Relaxed structures: Fm-3m NaCl(100) on I-42d AgGaSe2(110)

9 cells of NaCl(100) on 3 of AgGaSe2(110), with [01-3] along [1-10]; the film is strained by +4.9% and −4.4% in the plane and +0.0% along its normal. The learned potential PET-MAD placed the film on the substrate, for up to three pairs of terminations. DFT then relaxed up to 6 Å on each side of the interface, with the rest of the substrate held and the rest of the film rigid, and the same atoms of each slab alone.

The interface (33 Ag, 63 Cl, 33 Ga, 63 Na and 66 Se atoms), relaxed in r2SCAN+rVV10:
258
Lattice="5.17 6.6954 0 -15.5914 6.6954 0 0 0 56" pbc="T T F"
Se -10.952 6.03 7.121
Se -4.032 6.029 7.121
Se 2.889 6.029 7.121
Se 0 2.494 7.782
Se -8.671 9.19 7.782
Se -1.75 9.19 7.782
Ag -4.598 3.78 8.227
Ag 2.323 3.78 8.227
Ga -9.143 6.889 8.238
Ga -2.223 6.889 8.238
Ga 4.698 6.889 8.238
Ag -6.348 10.475 8.227
Ag -11.84 6.541 9.538
Ag -4.92 6.541 9.538
Ag 2.001 6.541 9.538
Se -7.571 5.835 9.687
Se -0.65 5.835 9.687
Se -9.321 12.53 9.687
Ga -7.823 3.424 9.796
Ga -0.903 3.424 9.796
Ga -9.574 10.119 9.796
Se -3.149 2.532 9.985
Se -11.82 9.227 9.985
Se -4.899 9.227 9.985
Se 0.273 2.64 11.781
Se -8.398 9.336 11.781
Se -1.478 9.336 11.781
Ag -0.018 0.014 11.926
Ga -4.343 3.336 11.916
Ag -8.689 6.709 11.926
Ag -1.768 6.709 11.926
Ga -13.014 10.031 11.916
Ga -6.093 10.031 11.916
Se -11.147 5.754 12.008
Se -4.227 5.754 12.008
Se 2.694 5.754 12.008
Se -3.331 2.408 13.896
Se -12.002 9.103 13.896
Se -5.082 9.103 13.896
Ag -7.796 3.348 14.026
Ag -0.875 3.348 14.026
Ga -12.131 6.695 14.026
Ga -5.211 6.695 14.026
Ga 1.71 6.695 14.026
Ag -9.546 10.043 14.026
Se -7.508 5.961 14.156
Se -0.587 5.961 14.156
Se -9.258 12.657 14.156
Se -10.968 5.961 16.011
Se -4.047 5.961 16.011
Se 2.873 5.961 16.011
Ga 0 0 16.141
Ag -4.335 3.348 16.141
Ag 2.585 3.348 16.141
Ga -8.671 6.695 16.141
Ga -1.75 6.695 16.141
Ag -6.086 10.043 16.141
Se 0.129 2.408 16.271
Se -8.542 9.103 16.271
Se -1.621 9.103 16.271
Se -7.666 5.755 18.125
Se -0.746 5.755 18.125
Se -9.417 12.451 18.125
Ga -7.796 3.348 18.255
Ga -0.875 3.348 18.255
Ag -12.131 6.695 18.255
Ag -5.211 6.695 18.255
Ag 1.71 6.695 18.255
Ga -9.546 10.043 18.255
Se -3.172 2.614 18.386
Se -11.843 9.309 18.386
Se -4.923 9.309 18.386
Se 0.288 2.614 20.24
Se -8.383 9.309 20.24
Se -1.462 9.309 20.24
Ag 0 0 20.37
Ga -4.335 3.348 20.37
Ga 2.585 3.348 20.37
Ag -8.671 6.695 20.37
Ag -1.75 6.695 20.37
Ga -6.086 10.043 20.37
Se -11.127 5.755 20.5
Se -4.206 5.755 20.5
Se 2.714 5.755 20.5
Se -3.331 2.408 22.355
Se -12.002 9.103 22.355
Se -5.082 9.103 22.355
Ag -7.796 3.348 22.485
Ag -0.875 3.348 22.485
Ga -12.131 6.695 22.485
Ga -5.211 6.695 22.485
Ga 1.71 6.695 22.485
Ag -9.546 10.043 22.485
Se -7.508 5.961 22.615
Se -0.587 5.961 22.615
Se -9.258 12.657 22.615
Se -10.962 5.973 24.489
Se -4.072 5.988 24.508
Se 2.887 5.954 24.474
Ag 2.571 3.331 24.599
Ag -4.414 3.384 24.551
Ga -15.569 6.691 24.597
Ga -8.654 6.695 24.605
Ga -1.761 6.702 24.579
Ag -6.111 10.057 24.602
Se 0.111 2.405 24.732
Se -8.568 9.103 24.739
Se -1.683 9.106 24.751
Se -0.728 5.73 26.533
Se -9.301 12.472 26.532
Se -7.666 5.72 26.586
Se -3.215 2.419 26.728
Ga -0.962 3.327 26.698
Ga -2.775 10.001 26.736
Ga -9.536 10.072 26.746
Se -5.031 9.164 26.845
Se -11.846 9.259 26.839
Ag 1.867 6.394 26.887
Ag -11.902 6.55 26.898
Ag -5.085 6.452 26.969
Ga -4.664 3.616 28.157
Ga 2.278 3.808 28.215
Ag -0.415 0.226 28.274
Ag -2.33 6.8 28.291
Ag -9.25 6.86 28.342
Se -1.596 9.308 28.721
Ga -6.207 10.158 28.71
Se 0.18 2.772 28.751
Se -8.518 9.371 28.785
Se -4.32 5.565 29.309
Se -11.347 5.731 29.297
Se 2.684 5.81 29.269
Cl -5.319 9.187 30.617
Na -9.981 6.344 31.997
Na -2.899 8.936 32.016
Na -8.376 11.503 31.955
Cl -2.207 2.744 32.104
Cl -7.557 4.905 32.113
Cl -0.411 7.917 32.091
Na 0.382 1.703 32.206
Na -4.779 3.877 32.151
Na -1.297 5.307 32.185
Na 2.129 6.826 32.168
Na -6.506 7.339 32.157
Cl -12.585 7.363 32.22
Cl -8.959 8.825 32.236
Cl -10.844 12.495 32.2
Cl 1.288 4.226 32.26
Na -11.687 9.912 32.253
Cl -3.868 6.443 32.422
Na -2.192 2.761 34.907
Na -7.386 4.985 34.901
Cl -9.985 6.082 34.857
Na -12.583 7.257 34.945
Cl -6.518 7.617 34.932
Na -0.469 7.948 34.901
Na -9.111 8.725 34.947
Cl -3.11 9.106 34.908
Cl -8.191 11.322 34.881
Cl 0.414 1.655 34.991
Cl -4.815 3.856 34.957
Na 1.284 4.254 34.974
Cl -1.312 5.351 34.987
Na -3.899 6.459 35.042
Cl 2.135 6.86 34.966
Cl -11.679 9.848 35.001
Na -10.843 12.454 34.951
Na -5.656 10.197 35.059
Na 0.419 1.648 37.737
Cl -2.179 2.764 37.737
Na -4.778 3.88 37.737
Cl 1.277 4.252 37.737
Cl -7.376 4.996 37.737
Na -1.322 5.368 37.737
Na -9.975 6.112 37.737
Cl -3.92 6.484 37.737
Na 2.134 6.856 37.737
Cl -12.573 7.228 37.737
Na -6.519 7.6 37.737
Cl -0.465 7.972 37.737
Cl -9.118 8.715 37.737
Na -3.063 9.088 37.737
Na -11.716 9.831 37.737
Cl -5.662 10.203 37.737
Na -8.26 11.319 37.737
Cl -10.859 12.435 37.737
Cl 0.419 1.648 40.514
Na -2.179 2.764 40.514
Cl -4.778 3.88 40.514
Na 1.277 4.252 40.514
Na -7.376 4.996 40.514
Cl -1.322 5.368 40.514
Cl -9.975 6.112 40.514
Na -3.92 6.484 40.514
Cl 2.134 6.856 40.514
Na -12.573 7.228 40.514
Cl -6.519 7.6 40.514
Na -0.465 7.972 40.514
Na -9.118 8.715 40.514
Cl -3.063 9.088 40.514
Cl -11.716 9.831 40.514
Na -5.662 10.203 40.514
Cl -8.26 11.319 40.514
Na -10.859 12.435 40.514
Na 0.419 1.648 43.29
Cl -2.179 2.764 43.29
Na -4.778 3.88 43.29
Cl 1.277 4.252 43.29
Cl -7.376 4.996 43.29
Na -1.322 5.368 43.29
Na -9.975 6.112 43.29
Cl -3.92 6.484 43.29
Na 2.134 6.856 43.29
Cl -12.573 7.228 43.29
Na -6.519 7.6 43.29
Cl -0.465 7.972 43.29
Cl -9.118 8.715 43.29
Na -3.063 9.088 43.29
Na -11.716 9.831 43.29
Cl -5.662 10.203 43.29
Na -8.26 11.319 43.29
Cl -10.859 12.435 43.29
Cl 0.422 1.649 46.054
Na -2.165 2.768 46.081
Cl -4.775 3.881 46.054
Na 1.291 4.256 46.081
Na -7.362 5 46.081
Cl -1.319 5.369 46.054
Cl -9.972 6.113 46.054
Na -3.906 6.488 46.081
Cl 2.137 6.857 46.054
Na -12.559 7.232 46.081
Cl -6.516 7.601 46.054
Na -0.451 7.976 46.081
Na -9.103 8.72 46.081
Cl -3.06 9.088 46.054
Cl -11.713 9.832 46.054
Na -5.648 10.208 46.081
Cl -8.258 11.32 46.054
Na -10.845 12.44 46.081
Na 0.426 1.647 48.785
Na -4.771 3.879 48.785
Na -1.315 5.367 48.785
Na -9.968 6.111 48.785
Na 2.141 6.854 48.785
Na -6.512 7.598 48.785
Na -3.056 9.086 48.785
Na -11.709 9.83 48.785
Na -8.254 11.318 48.785
Cl -2.174 2.761 48.893
Cl 1.282 4.249 48.893
Cl -7.371 4.993 48.893
Cl -3.915 6.481 48.893
Cl -12.568 7.225 48.893
Cl -0.459 7.969 48.893
Cl -9.112 8.713 48.893
Cl -5.657 10.201 48.893
Cl -10.854 12.433 48.893

The strained slab of Fm-3m NaCl(100) alone (63 Cl and 63 Na atoms), relaxed in r2SCAN+rVV10:
126
Lattice="5.17 6.6954 0 -15.5914 6.6954 0 0 0 30.24" pbc="T T F"
Cl -2.185 2.759 6.744
Cl 1.27 4.248 6.746
Cl -7.38 4.991 6.743
Cl -3.927 6.487 6.747
Cl -12.58 7.227 6.747
Cl -0.468 7.969 6.744
Cl -9.123 8.707 6.748
Cl -5.659 10.196 6.744
Cl -10.863 12.43 6.747
Na 0.417 1.644 6.851
Na -4.776 3.878 6.851
Na -1.324 5.364 6.851
Na -9.983 6.099 6.851
Na 2.135 6.849 6.851
Na -6.53 7.593 6.861
Na -3.055 9.084 6.858
Na -11.719 9.828 6.852
Na -8.255 11.313 6.851
Na -2.185 2.76 9.545
Na 1.271 4.249 9.546
Na -7.383 4.993 9.545
Na -3.924 6.481 9.545
Na -12.579 7.225 9.544
Na -0.469 7.969 9.545
Na -9.126 8.713 9.546
Na -5.668 10.2 9.54
Na -10.863 12.432 9.545
Cl 0.41 1.646 9.579
Cl -4.786 3.879 9.577
Cl -1.332 5.366 9.577
Cl -9.984 6.108 9.578
Cl 2.125 6.852 9.579
Cl -6.528 7.596 9.58
Cl -3.071 9.085 9.579
Cl -11.725 9.829 9.578
Cl -8.268 11.316 9.578
Na 0.407 1.647 12.341
Cl -2.191 2.763 12.341
Na -4.79 3.878 12.341
Cl 1.264 4.25 12.341
Cl -7.388 4.994 12.341
Na -1.334 5.366 12.341
Na -9.987 6.11 12.341
Cl -3.933 6.482 12.341
Na 2.122 6.854 12.341
Cl -12.585 7.226 12.341
Na -6.531 7.598 12.341
Cl -0.477 7.97 12.341
Cl -9.13 8.714 12.341
Na -3.075 9.086 12.341
Na -11.728 9.83 12.341
Cl -5.674 10.202 12.341
Na -8.273 11.318 12.341
Cl -10.871 12.434 12.341
Cl 0.407 1.647 15.117
Na -2.191 2.763 15.117
Cl -4.79 3.878 15.117
Na 1.264 4.25 15.117
Na -7.388 4.994 15.117
Cl -1.334 5.366 15.117
Cl -9.987 6.11 15.117
Na -3.933 6.482 15.117
Cl 2.122 6.854 15.117
Na -12.585 7.226 15.117
Cl -6.531 7.598 15.117
Na -0.477 7.97 15.117
Na -9.13 8.714 15.117
Cl -3.075 9.086 15.117
Cl -11.728 9.83 15.117
Na -5.674 10.202 15.117
Cl -8.273 11.318 15.117
Na -10.871 12.434 15.117
Na 0.407 1.647 17.894
Cl -2.191 2.763 17.894
Na -4.79 3.878 17.894
Cl 1.264 4.25 17.894
Cl -7.388 4.994 17.894
Na -1.334 5.366 17.894
Na -9.987 6.11 17.894
Cl -3.933 6.482 17.894
Na 2.122 6.854 17.894
Cl -12.585 7.226 17.894
Na -6.531 7.598 17.894
Cl -0.477 7.97 17.894
Cl -9.13 8.714 17.894
Na -3.075 9.086 17.894
Na -11.728 9.83 17.894
Cl -5.674 10.202 17.894
Na -8.273 11.318 17.894
Cl -10.871 12.434 17.894
Cl 0.41 1.647 20.657
Na -2.177 2.767 20.685
Cl -4.787 3.879 20.657
Na 1.279 4.255 20.685
Na -7.374 4.999 20.685
Cl -1.331 5.367 20.657
Cl -9.984 6.111 20.657
Na -3.918 6.487 20.685
Cl 2.125 6.855 20.657
Na -12.571 7.231 20.685
Cl -6.528 7.599 20.657
Na -0.463 7.974 20.685
Na -9.115 8.718 20.685
Cl -3.073 9.087 20.657
Cl -11.725 9.831 20.657
Na -5.66 10.206 20.685
Cl -8.27 11.319 20.657
Na -10.857 12.438 20.685
Na 0.414 1.645 23.389
Na -4.783 3.877 23.389
Na -1.327 5.365 23.389
Na -9.98 6.109 23.389
Na 2.129 6.853 23.389
Na -6.524 7.597 23.389
Na -3.068 9.085 23.389
Na -11.721 9.829 23.389
Na -8.266 11.317 23.389
Cl -2.186 2.76 23.497
Cl 1.27 4.248 23.497
Cl -7.383 4.992 23.497
Cl -3.927 6.48 23.497
Cl -12.58 7.224 23.497
Cl -0.471 7.968 23.497
Cl -9.124 8.711 23.497
Cl -5.669 10.199 23.497
Cl -10.866 12.431 23.497
